Relaxed structures: InAs/Al0.9375Ga0.0625As0.1875Sb0.8125 on AlSb(001)

Each layer is strained to the substrate's lattice, and an alloy is one quasirandom cell.

Bulk Al0.9375Ga0.0625As0.1875Sb0.8125, strained in its (001) plane (15 Al, 3 As, 1 Ga and 13 Sb atoms), relaxed in r2SCAN+rVV10:
32
Lattice="8.7186 0 0 0 8.7186 0 0 0 11.9399" pbc="T T T"
Ga 4.328 4.458 0.649
Al 0.018 4.365 0.712
Al 4.259 8.62 0.739
Al 0.111 8.708 0.827
Sb 2.197 4.375 2.218
Sb 6.512 4.379 2.205
As 2.204 8.699 2.202
Sb 6.524 8.702 2.196
Al 2.199 2.067 3.616
Al 2.184 6.648 3.638
Al 6.522 2.157 3.727
Al 6.537 6.563 3.754
Sb 0.039 2.142 5.221
Sb 4.322 2.138 5.222
Sb 0.041 6.575 5.222
Sb 4.321 6.578 5.224
Al 0.024 4.374 6.718
Al 4.336 4.358 6.69
Al 0.112 8.701 6.83
Al 4.252 8.717 6.808
Sb 2.198 4.376 8.249
Sb 6.521 4.385 8.238
As 2.202 8.694 8.247
Sb 6.522 8.7 8.232
Al 2.191 2.072 9.62
Al 6.536 2.165 9.73
Al 2.281 6.637 9.711
Al 6.42 6.565 9.817
Sb 0.041 2.14 11.193
Sb 4.326 2.158 11.204
Sb 0.027 6.576 11.181
As 4.315 6.578 11.199

A superlattice of the two layers (22 Al, 28 As, 2 Ga, 24 In and 20 Sb atoms), relaxed in r2SCAN:
96
Lattice="8.7186 0 0 0 8.7186 0 0 0 35.8948" pbc="T T T"
In 0.031 4.342 0.72
In 4.329 4.355 0.746
In 4.365 0.002 0.791
In 8.712 0.019 0.757
As 6.546 4.353 2.212
As 2.171 0.006 2.267
As 6.548 0.006 2.275
As 2.172 4.352 2.271
In 6.546 6.522 3.745
In 2.177 2.177 3.776
In 6.542 2.196 3.758
In 2.172 6.54 3.762
As 4.363 6.535 5.247
As 4.364 2.183 5.261
As 8.715 2.183 5.267
As 8.714 6.534 5.261
In 0 4.36 6.767
In 4.359 4.363 6.76
In 4.362 8.715 6.754
In 8.716 8.717 6.761
As 2.182 4.36 8.262
As 6.537 4.36 8.26
As 2.182 8.717 8.259
As 6.538 8.717 8.259
In 2.181 2.181 9.762
In 6.538 2.179 9.757
In 2.18 6.537 9.764
In 6.539 6.539 9.759
As 4.363 2.183 11.261
As 8.715 2.183 11.258
As 4.363 6.535 11.26
As 8.715 6.535 11.262
In 0.001 0.001 12.754
In 4.376 4.36 12.767
In 8.704 4.358 12.767
In 4.359 8.717 12.752
As 2.182 0.001 14.249
As 6.538 0 14.249
As 2.181 4.358 14.24
As 6.539 4.358 14.301
In 2.188 2.187 15.739
In 2.182 6.532 15.736
In 6.533 2.152 15.78
In 6.538 6.565 15.777
As 0.021 2.161 17.269
As 4.341 2.169 17.282
As 0.02 6.556 17.275
As 4.34 6.553 17.28
Al 0.001 4.356 18.499
Al 0.1 0.003 18.569
Al 4.26 0.005 18.579
Ga 4.361 4.362 18.558
As 2.174 0.006 19.982
Sb 6.544 0.006 19.99
Sb 2.169 4.355 20.023
Sb 6.552 4.354 20.059
Al 2.167 2.062 21.427
Al 2.178 6.657 21.405
Al 6.542 6.578 21.54
Al 6.551 2.141 21.562
Sb 4.316 2.135 23.005
Sb 0.045 6.582 23.009
Sb 4.316 6.582 22.996
Sb 0.044 2.139 23.062
Al 0.025 4.388 24.517
Al 4.334 4.361 24.467
Al 0.115 8.69 24.636
Al 4.249 8.715 24.59
Sb 2.203 4.379 26.035
Sb 6.516 4.388 26.022
As 2.207 8.691 26.033
Sb 6.517 8.697 26.019
Al 2.193 2.069 27.4
Al 6.534 2.165 27.512
Al 2.282 6.64 27.493
Al 6.417 6.565 27.602
Sb 0.044 2.135 28.972
Sb 4.323 2.155 28.983
Sb 0.03 6.579 28.959
As 4.311 6.582 28.974
Al 0.031 4.366 30.422
Ga 4.313 4.465 30.354
Al 4.26 8.617 30.458
Al 0.109 8.706 30.552
Sb 2.201 4.379 31.946
Sb 6.507 4.383 31.875
As 2.209 8.692 31.924
Sb 6.518 8.695 31.923
Al 2.212 2.06 33.335
Al 6.505 2.185 33.406
Al 2.186 6.653 33.381
Al 6.534 6.532 33.457
Sb 0.018 2.163 34.856
Sb 4.339 2.157 34.924
Sb 0.022 6.557 34.921
Sb 4.339 6.558 34.936
